Relaxed structures: Cmc21 MoP2(111) on Fm-3m CaS(100)

4 cells of MoP2(111) on 9 of CaS(100), with [1-10] along [011]; the film is strained by +4.5% and +2.5% in the plane and −1.3% along its normal. The learned potential PET-MAD placed the film on the substrate, for up to three pairs of terminations. DFT then relaxed up to 6 Å on each side of the interface, with the rest of the substrate held and the rest of the film rigid, and the same atoms of each slab alone.

The interface (63 Ca, 40 Mo, 80 P and 63 S atoms), relaxed in r2SCAN+rVV10:
246
Lattice="-12.0579 0 0 -4.0193 -12.0579 0 0 0 44.8" pbc="T T F"
S -14.064 -10.05 6.904
S -10.045 -10.05 6.904
S -6.026 -10.05 6.904
S -14.064 -6.031 6.904
S -10.045 -6.031 6.904
S -6.026 -6.031 6.904
S -10.045 -2.012 6.904
S -6.026 -2.012 6.904
S -2.006 -2.012 6.904
Ca -12.054 -8.041 6.985
Ca -8.035 -8.041 6.985
Ca -4.016 -8.041 6.985
Ca -12.055 -4.022 6.985
Ca -8.035 -4.022 6.985
Ca -4.016 -4.022 6.985
Ca -12.054 -0.003 6.985
Ca -8.035 -0.003 6.985
Ca -4.016 -0.003 6.985
Ca -14.065 -10.049 9.744
Ca -10.046 -10.049 9.744
Ca -6.027 -10.049 9.744
Ca -14.065 -6.03 9.744
Ca -10.046 -6.03 9.744
Ca -6.027 -6.03 9.744
Ca -10.046 -2.01 9.744
Ca -6.027 -2.01 9.744
Ca -2.007 -2.01 9.744
S -12.057 -8.039 9.778
S -8.038 -8.039 9.778
S -4.019 -8.039 9.778
S -12.057 -4.02 9.778
S -8.038 -4.02 9.778
S -4.019 -4.02 9.778
S -8.038 -0.001 9.778
S -4.019 -0.001 9.778
S 0 -0.001 9.778
S -14.067 -10.048 12.601
S -10.048 -10.048 12.601
S -6.029 -10.048 12.601
Ca -12.058 -8.039 12.601
Ca -8.039 -8.039 12.601
Ca -4.019 -8.039 12.601
S -10.048 -6.029 12.601
S -6.029 -6.029 12.601
S -2.01 -6.029 12.601
Ca -12.058 -4.019 12.601
Ca -8.039 -4.019 12.601
Ca -4.019 -4.019 12.601
S -10.048 -2.01 12.601
S -6.029 -2.01 12.601
S -2.01 -2.01 12.601
Ca -8.039 0 12.601
Ca -4.019 0 12.601
Ca 0 0 12.601
Ca -14.067 -10.048 15.443
Ca -10.048 -10.048 15.443
Ca -6.029 -10.048 15.443
S -12.058 -8.039 15.443
S -8.039 -8.039 15.443
S -4.019 -8.039 15.443
Ca -10.048 -6.029 15.443
Ca -6.029 -6.029 15.443
Ca -2.01 -6.029 15.443
S -12.058 -4.019 15.443
S -8.039 -4.019 15.443
S -4.019 -4.019 15.443
Ca -10.048 -2.01 15.443
Ca -6.029 -2.01 15.443
Ca -2.01 -2.01 15.443
S -8.039 0 15.443
S -4.019 0 15.443
S 0 0 15.443
S -14.067 -10.048 18.285
S -10.048 -10.048 18.285
S -6.029 -10.048 18.285
Ca -12.058 -8.039 18.285
Ca -8.039 -8.039 18.285
Ca -4.019 -8.039 18.285
S -10.048 -6.029 18.285
S -6.029 -6.029 18.285
S -2.01 -6.029 18.285
Ca -12.058 -4.019 18.285
Ca -8.039 -4.019 18.285
Ca -4.019 -4.019 18.285
S -10.048 -2.01 18.285
S -6.029 -2.01 18.285
S -2.01 -2.01 18.285
Ca -8.039 0 18.285
Ca -4.019 0 18.285
Ca 0 0 18.285
Ca -10.05 -6.047 21.044
Ca -14.058 -10.054 21.143
Ca -10.039 -10.07 21.089
S -12.081 -8.063 21.072
S -8.026 -8.063 21.092
Ca -6.024 -6.048 21.079
Ca -2.03 -6.033 21.087
S -12.069 -4.016 21.063
S -8.04 -4.024 21.05
S -4.039 -4.011 21.136
Ca -10.063 -2.009 21.114
Ca -6.044 -2.033 21.144
S -8.058 -0.004 21.132
Ca -6.06 -10.057 21.183
S -4.023 -8.106 21.168
Ca -2.019 -2.042 21.183
S -4.002 -0.049 21.227
S -4.041 -12.028 21.283
S -10.037 -10.061 23.784
S -6.064 -6.069 23.809
S -10.036 -6.03 23.771
S -2.015 -6.034 23.802
Ca -8.099 -4.129 23.796
Ca -8.144 -7.992 23.943
Ca -11.98 -7.95 23.854
Ca -12.01 -4.084 23.851
S -10.022 -2.057 23.872
Ca -3.986 -7.994 24.02
Ca -4.07 -4.149 24.03
Ca -8.05 -0.006 23.97
S -2.031 -2.203 24.139
S -6.175 -2.147 24.091
Ca -4.136 -0.03 24.148
Ca -12.02 -0.163 24.189
S -6.18 -9.959 24.296
S -13.886 -9.938 24.481
P -5.91 -4.973 26.629
P -10.919 -10.955 26.726
P -12.023 -4.951 26.674
P -4.849 -10.977 26.796
Mo -12.579 -9.031 26.845
Mo -6.425 -8.995 26.783
P -7.39 -6.65 26.833
Mo -7.376 -2.846 26.803
Mo -1.446 -2.815 26.788
P -10.527 -7.843 26.88
P -13.431 -6.643 26.896
P -11.439 -1.751 26.935
P -8.341 -0.538 26.941
P -4.427 -7.793 26.956
P -5.38 -1.695 27.041
P -2.33 -0.501 26.972
Mo -9.771 -5.548 27.504
Mo -3.703 -5.535 27.547
Mo -14.723 -11.546 27.576
Mo -8.695 -11.538 27.603
P -8.784 -9.069 27.672
P -9.733 -3.062 27.666
P -3.729 -3.046 27.725
P -14.837 -9.056 27.798
P -11.915 -9.374 29.122
P -5.883 -9.381 29.086
P -12.913 -3.361 29.073
P -6.889 -3.377 29.068
Mo -7.564 -7.402 29.227
Mo -13.575 -7.406 29.281
P -11.263 -6.218 29.317
P -5.23 -6.213 29.32
Mo -8.546 -1.377 29.265
Mo -2.512 -1.368 29.275
P -0.178 -0.201 29.348
P -6.225 -0.191 29.367
P -13.322 -11.002 29.532
P -7.296 -10.996 29.533
P -8.314 -5.009 29.474
P -2.273 -4.987 29.507
Mo -10.549 -3.908 30.041
Mo -9.555 -9.926 30.068
Mo -3.523 -9.938 30.076
Mo -4.524 -3.905 30.061
P -9.775 -7.435 30.414
P -3.745 -7.428 30.426
P -10.762 -1.422 30.428
P -4.738 -1.412 30.438
P -12.838 -7.78 31.627
P -6.809 -7.78 31.627
P -7.814 -1.751 31.627
P -1.785 -1.751 31.627
Mo -13.464 -11.858 31.825
Mo -7.435 -11.858 31.825
Mo -8.44 -5.829 31.825
Mo -2.411 -5.829 31.825
P -11.162 -10.649 31.875
P -5.133 -10.649 31.875
P -12.166 -4.62 31.875
P -6.137 -4.62 31.875
P -14.238 -9.419 32.056
P -8.209 -9.419 32.056
P -9.214 -3.39 32.056
P -3.185 -3.39 32.056
Mo -10.488 -8.349 32.618
Mo -4.459 -8.349 32.618
Mo -11.493 -2.32 32.618
Mo -5.464 -2.32 32.618
P -15.714 -11.854 32.974
P -9.685 -11.854 32.974
P -10.69 -5.825 32.974
P -4.661 -5.825 32.974
P -13.767 -6.168 34.196
P -7.738 -6.168 34.196
P -8.742 -0.139 34.196
P -2.713 -0.139 34.196
Mo -14.39 -10.257 34.373
Mo -8.361 -10.257 34.373
P -12.12 -9.03 34.391
P -6.09 -9.03 34.391
Mo -9.366 -4.228 34.373
Mo -3.337 -4.228 34.373
P -7.095 -3.001 34.391
P -1.066 -3.001 34.391
P -9.151 -7.788 34.638
P -3.122 -7.788 34.638
P -10.156 -1.759 34.638
P -4.127 -1.759 34.638
Mo -11.442 -6.755 35.155
Mo -5.413 -6.755 35.155
Mo -6.417 -0.726 35.155
Mo -0.388 -0.726 35.155
P -10.625 -10.242 35.455
P -4.596 -10.242 35.455
P -11.63 -4.213 35.455
P -5.601 -4.213 35.455
P -13.719 -10.599 36.833
P -7.69 -10.599 36.833
P -8.695 -4.57 36.833
P -2.666 -4.57 36.833
Mo -9.304 -8.575 36.856
Mo -3.275 -8.575 36.856
Mo -10.308 -2.546 36.856
Mo -4.279 -2.546 36.856
P -13.047 -7.376 37.177
P -7.018 -7.376 37.177
P -10.135 -6.244 37.236
P -4.106 -6.244 37.236
P -8.023 -1.347 37.177
P -1.994 -1.347 37.177
P -11.139 -0.215 37.236
P -5.111 -0.215 37.236
Mo -11.322 -11.035 37.482
Mo -5.293 -11.035 37.482
Mo -12.327 -5.006 37.482
Mo -6.298 -5.006 37.482
P -11.476 -8.752 37.928
P -5.447 -8.752 37.928
P -12.481 -2.723 37.928
P -6.452 -2.723 37.928

The strained slab of Cmc21 MoP2(111) alone (40 Mo and 80 P atoms), relaxed in r2SCAN+rVV10:
120
Lattice="-12.0579 0 0 -4.0193 -12.0579 0 0 0 25.6" pbc="T T F"
P -10.948 -11.061 7.115
P -4.919 -11.061 7.115
P -11.953 -5.032 7.115
P -5.924 -5.032 7.115
Mo -12.468 -9.068 7.399
Mo -6.439 -9.068 7.399
P -10.464 -7.873 7.413
P -4.436 -7.873 7.413
P -13.388 -6.689 7.376
P -7.359 -6.689 7.376
Mo -7.444 -3.039 7.399
Mo -1.415 -3.039 7.399
P -11.47 -1.844 7.413
P -5.441 -1.844 7.413
P -8.364 -0.66 7.377
P -2.335 -0.66 7.376
Mo -14.747 -11.627 8.031
Mo -8.718 -11.627 8.031
Mo -9.723 -5.598 8.031
Mo -3.694 -5.598 8.031
P -14.807 -9.154 8.191
P -8.778 -9.154 8.191
P -9.783 -3.125 8.191
P -3.754 -3.125 8.191
P -11.909 -9.426 9.633
P -5.88 -9.426 9.633
P -12.914 -3.397 9.633
P -6.885 -3.397 9.633
Mo -13.583 -7.445 9.762
Mo -7.554 -7.445 9.762
P -11.254 -6.267 9.821
P -5.225 -6.266 9.821
Mo -8.559 -1.417 9.762
Mo -2.53 -1.417 9.762
P -6.229 -0.238 9.821
P -0.201 -0.238 9.821
P -13.329 -11.066 10
P -7.3 -11.066 10
P -8.305 -5.037 10
P -2.276 -5.037 10
Mo -9.551 -9.989 10.563
Mo -3.522 -9.989 10.563
Mo -10.556 -3.959 10.563
Mo -4.527 -3.959 10.563
P -9.768 -7.488 10.916
P -3.74 -7.488 10.916
P -10.773 -1.459 10.916
P -4.744 -1.459 10.916
P -12.846 -7.832 12.125
P -6.817 -7.832 12.125
P -7.821 -1.803 12.125
P -1.793 -1.803 12.125
Mo -13.472 -11.91 12.323
Mo -7.443 -11.91 12.323
Mo -8.447 -5.881 12.323
Mo -2.418 -5.881 12.323
P -11.169 -10.702 12.373
P -5.14 -10.702 12.373
P -12.174 -4.673 12.373
P -6.145 -4.673 12.373
P -14.246 -9.471 12.554
P -8.217 -9.471 12.554
P -9.222 -3.442 12.554
P -3.193 -3.442 12.554
Mo -10.496 -8.401 13.117
Mo -4.467 -8.401 13.117
Mo -11.501 -2.372 13.117
Mo -5.472 -2.372 13.117
P -15.721 -11.906 13.472
P -9.692 -11.906 13.472
P -10.697 -5.877 13.472
P -4.668 -5.877 13.472
P -13.774 -6.221 14.694
P -7.745 -6.221 14.694
P -8.75 -0.192 14.694
P -2.721 -0.192 14.694
Mo -14.397 -10.309 14.872
Mo -8.368 -10.309 14.872
P -12.127 -9.083 14.889
P -6.098 -9.083 14.889
Mo -9.373 -4.28 14.872
Mo -3.344 -4.28 14.872
P -7.103 -3.054 14.889
P -1.074 -3.054 14.889
P -9.158 -7.84 15.136
P -3.129 -7.84 15.136
P -10.163 -1.811 15.136
P -4.134 -1.811 15.136
Mo -11.449 -6.807 15.653
Mo -5.42 -6.807 15.653
Mo -6.425 -0.778 15.653
Mo -0.396 -0.778 15.653
P -10.632 -10.294 15.954
P -4.603 -10.294 15.954
P -11.637 -4.266 15.954
P -5.608 -4.266 15.954
P -13.726 -10.651 17.332
P -7.697 -10.651 17.332
P -8.702 -4.622 17.332
P -2.673 -4.622 17.332
Mo -9.311 -8.627 17.354
Mo -3.282 -8.627 17.354
Mo -10.316 -2.598 17.354
Mo -4.287 -2.598 17.354
P -13.055 -7.428 17.676
P -7.026 -7.428 17.676
P -10.142 -6.296 17.735
P -4.113 -6.296 17.735
P -8.031 -1.399 17.676
P -2.002 -1.399 17.676
P -11.147 -0.267 17.735
P -5.118 -0.267 17.735
Mo -11.33 -11.088 17.981
Mo -5.301 -11.088 17.981
Mo -12.335 -5.059 17.981
Mo -6.306 -5.059 17.981
P -11.484 -8.804 18.426
P -5.455 -8.804 18.426
P -12.489 -2.775 18.426
P -6.46 -2.775 18.426
